Relaxed crystal structures

CrSb2O6 (C2/c), relaxed in r2SCAN+U:
{"group": "C2/c", "cell": {"a": 31.81, "b": 4.72, "c": 5.495, "beta": 90.05}, "sites": [["Sb", "4e", 0, 0.2829, 0.25], ["Sb", "8f", 0.0921, 0.2388, 0.8629], ["Cr", "8f", 0.1707, 0.2523, 0.1873], ["Sb", "4d", 0.25, 0.25, 0.5], ["O", "8f", 0.0354, 0.4173, 0.9191], ["O", "8f", 0.0678, 0.0493, 0.5829], ["O", "8f", 0.1139, 0.4399, 0.1647], ["O", "8f", 0.1475, 0.0647, 0.8907], ["O", "8f", 0.195, 0.4344, 0.4834], ["O", "8f", 0.2265, 0.0637, 0.2044]]}

CrSb2O6 (P-3), relaxed in r2SCAN+U:
{"group": "P-3", "cell": {"a": 5.14, "c": 9.165}, "sites": [["Cr", "2d", "1/3", "2/3", 0.237], ["Sb", "1a", 0, 0, 0], ["Sb", "1b", 0, 0, 0.5], ["Sb", "2d", "1/3", "2/3", 0.7586], ["O", "6g", 0.0055, 0.3308, 0.88], ["O", "6g", 0.0056, 0.3702, 0.353]]}

Cr6Sb8O25 (P-1), relaxed in r2SCAN+U:
{"group": "P-1", "cell": {"a": 18.754, "b": 4.645, "c": 5.549, "alpha": 90.31, "beta": 94.16, "gamma": 83.58}, "sites": [["Cr", "1a", 0, 0, 0], ["Cr", "1g", 0, 0.5, 0.5], ["Sb", "2i", 0.8632, 0.0628, 0.6581], ["Sb", "2i", 0.864, 0.5612, 0.1584], ["Cr", "2i", 0.7277, 0.1202, 0.3096], ["Cr", "2i", 0.7277, 0.6254, 0.8215], ["Sb", "2i", 0.5843, 0.1918, 0.9454], ["Sb", "2i", 0.5962, 0.6911, 0.4486], ["O", "2i", 0.9569, 0.8287, 0.6994], ["O", "2i", 0.9576, 0.71, 0.1997], ["O", "2i", 0.9052, 0.2379, 0.9566], ["O", "2i", 0.9051, 0.3476, 0.4559], ["O", "2i", 0.8226, 0.8856, 0.3587], ["O", "2i", 0.8224, 0.7753, 0.8612], ["O", "2i", 0.77, 0.2965, 0.6157], ["O", "2i", 0.7701, 0.4111, 0.1157], ["O", "2i", 0.6845, 0.9391, 1.0257], ["O", "2i", 0.6877, 0.8387, 0.5189], ["O", "2i", 0.6288, 0.3405, 0.2655], ["O", "2i", 0.6299, 0.4784, 0.7577], ["O", "1e", 0.5, 0.5, 0]]}

Cr4Sb2O9 (C2/c), relaxed in r2SCAN+U:
{"group": "C2/c", "cell": {"a": 26.951, "b": 4.932, "c": 5.412, "beta": 90.48}, "sites": [["Sb", "8f", 0.0585, 0.7828, 0.8915], ["Cr", "8f", 0.1571, 0.7455, 0.2398], ["Cr", "8f", 0.2084, 0.7503, 0.827], ["O", "4a", 0, 0, 0], ["O", "8f", 0.0881, 0.8915, 0.2242], ["O", "8f", 0.1407, 0.5996, 0.9056], ["O", "8f", 0.1824, 0.0576, 0.0341], ["O", "8f", 0.224, 0.596, 0.1656]]}

Cr2GeSb4O13 (P-1), relaxed in r2SCAN+U:
{"group": "P-1", "cell": {"a": 4.605, "b": 5.471, "c": 18.937, "alpha": 95.72, "beta": 97.19, "gamma": 89.61}, "sites": [["Sb", "2i", 0.7908, 0.923, 0.0826], ["Sb", "2i", 0.2746, 0.407, 0.084], ["Cr", "2i", 0.8588, 0.2921, 0.2321], ["Sb", "2i", 0.3703, 0.8007, 0.232], ["Sb", "2i", 0.936, 0.6455, 0.3691], ["Cr", "2i", 0.4391, 0.1541, 0.3692], ["Ge", "1b", 0, 0, 0.5], ["Ge", "1h", 0.5, 0.5, 0.5], ["O", "1a", 0, 0, 0], ["O", "1c", 0, 0.5, 0], ["O", "2i", 0.9799, 0.2396, 0.1317], ["O", "2i", 0.1328, 0.7406, 0.1319], ["O", "2i", 0.6508, -0.0057, 0.191], ["O", "2i", 0.5312, 0.4954, 0.1922], ["O", "2i", 0.0764, 0.6042, 0.2729], ["O", "2i", 0.1947, 0.0993, 0.2725], ["O", "2i", 0.728, 0.3451, 0.3276], ["O", "2i", 0.6042, 0.8433, 0.3282], ["O", "2i", 0.1352, 0.959, 0.41], ["O", "2i", 0.2759, 0.461, 0.4103], ["O", "2i", 0.781, 0.7059, 0.4629], ["O", "2i", 0.681, 0.21, 0.4631]]}

CrSb2O6 (C2/c), relaxed in r2SCAN+U:
{"group": "C2/c", "cell": {"a": 32.773, "b": 4.681, "c": 5.538, "beta": 101.06}, "sites": [["Sb", "4e", 0, 0.2824, 0.25], ["Sb", "8f", 0.0934, 0.2412, 0.6961], ["Cr", "8f", 0.1715, 0.2515, 0.1005], ["Sb", "4d", 0.25, 0.25, 0.5], ["O", "8f", 0.0361, 0.4214, 0.6178], ["O", "8f", 0.0702, 0.0463, 0.39], ["O", "8f", 0.1156, 0.4454, 1.0135], ["O", "8f", 0.1482, 0.0633, 0.7807], ["O", "8f", 0.1957, 0.4372, 0.4213], ["O", "8f", 0.2265, 0.0606, 0.1811]]}

Cr3SbO6 (P2/c), relaxed in r2SCAN+U:
{"group": "P2/c", "cell": {"a": 17.409, "b": 4.942, "c": 5.401, "beta": 100.61}, "sites": [["Sb", "4g", 0.0922, 0.783, 0.9436], ["Cr", "4g", 0.2474, 0.7453, 0.3806], ["Cr", "4g", 0.3283, 0.7506, 0.0134], ["Cr", "4g", 0.4588, 0.7501, 0.4345], ["O", "2a", 0, 0, 0], ["O", "4g", 0.1387, 0.8913, 0.3033], ["O", "4g", 0.2216, 0.5996, 0.0314], ["O", "4g", 0.2873, 0.0571, 0.1974], ["O", "4g", 0.3526, 0.596, 0.3663], ["O", "4g", 0.4349, 0.903, 0.0817], ["O", "2f", 0.5, 0.4432, 0.25]]}

Cr4Sb2O9 (C2/c), relaxed in r2SCAN+U:
{"group": "C2/c", "cell": {"a": 27.42, "b": 4.948, "c": 5.378, "beta": 104.13}, "sites": [["Sb", "8f", 0.0557, 0.787, 0.151], ["Cr", "8f", 0.1558, 0.7445, 0.627], ["Cr", "8f", 0.2078, 0.7506, 0.2758], ["O", "4e", 0, 1.0262, 0.25], ["O", "8f", 0.0862, 0.8876, 0.5325], ["O", "8f", 0.139, 0.6011, 0.2702], ["O", "8f", 0.1815, 0.0567, 0.4517], ["O", "8f", 0.2236, 0.5956, 0.634]]}

CrSb2O6 (C2/c), relaxed in r2SCAN+U:
{"group": "C2/c", "cell": {"a": 32.037, "b": 4.649, "c": 5.549, "beta": 85.56}, "sites": [["Sb", "4e", 0, 0.2801, 0.25], ["Sb", "8f", 0.0925, 0.2367, 0.5818], ["Cr", "8f", 0.171, 0.2518, 0.233], ["Sb", "4d", 0.25, 0.25, 0.5], ["O", "8f", 0.0363, 0.4267, 0.5589], ["O", "8f", 0.0668, -0.0256, 0.355], ["O", "8f", 0.1163, 0.4636, 0.2888], ["O", "8f", 0.1451, 0.0267, 0.5113], ["O", "8f", 0.1982, 0.4742, 0.486], ["O", "8f", 0.2238, 0.0329, 0.241]]}

Cr3Sb5O16 (C2/c), relaxed in r2SCAN+U:
{"group": "C2/c", "cell": {"a": 42.324, "b": 4.665, "c": 5.544, "beta": 89.28}, "sites": [["Sb", "4e", 0, 0.2818, 0.25], ["Sb", "8f", 0.071, 0.2412, 0.5829], ["Cr", "8f", 0.1305, 0.2515, 0.8923], ["Sb", "8f", 0.1902, 0.2498, 0.1961], ["Cr", "4d", 0.25, 0.25, 0.5], ["O", "8f", 0.0275, 0.4223, 0.5734], ["O", "8f", 0.0533, 0.0454, 0.3057], ["O", "8f", 0.088, 0.4466, 0.8725], ["O", "8f", 0.1127, 0.0619, 0.6017], ["O", "8f", 0.149, 0.4389, 0.1823], ["O", "8f", 0.1722, 0.0585, 0.9072], ["O", "8f", 0.2082, 0.443, 0.484], ["O", "8f", 0.2314, 0.0608, 0.2104]]}

Cr3Sb5O16 (Cc), relaxed in r2SCAN+U:
{"group": "Cc", "cell": {"a": 42.288, "b": 4.649, "c": 5.547, "beta": 93.25}, "sites": [["Sb", "4a", 0, 0.2807, 0], ["Sb", "4a", 0.0697, 0.2383, 0.6457], ["Cr", "4a", 0.1293, 0.2514, 0.9908], ["Sb", "4a", 0.1894, 0.2473, 0.3224], ["Cr", "4a", 0.2493, 0.2498, 0.6521], ["Sb", "4a", 0.929, 0.2412, 0.3068], ["Cr", "4a", 0.8692, 0.2514, 0.5943], ["Sb", "4a", 0.8091, 0.2472, 0.8739], ["O", "4a", 0.0268, 0.4162, 0.6792], ["O", "4a", 0.0514, 0.047, 0.3606], ["O", "4a", 0.0867, 0.4453, 0.9489], ["O", "4a", 0.1113, 0.0582, 0.6928], ["O", "4a", 0.1486, 0.4454, 0.2855], ["O", "4a", 0.1705, 0.0473, 0.0328], ["O", "4a", 0.2087, 0.4607, 0.6072], ["O", "4a", 0.2291, 0.0289, 0.3762], ["O", "4a", 0.9723, 0.427, 0.3097], ["O", "4a", 0.9472, 0.041, 0.0389], ["O", "4a", 0.9116, 0.4514, 0.5865], ["O", "4a", 0.8876, 0.0565, 0.314], ["O", "4a", 0.8499, 0.4463, 0.8719], ["O", "4a", 0.8283, 0.0457, 0.6022], ["O", "4a", 0.79, 0.4613, 0.1419], ["O", "4a", 0.7696, 0.0278, 0.8945]]}
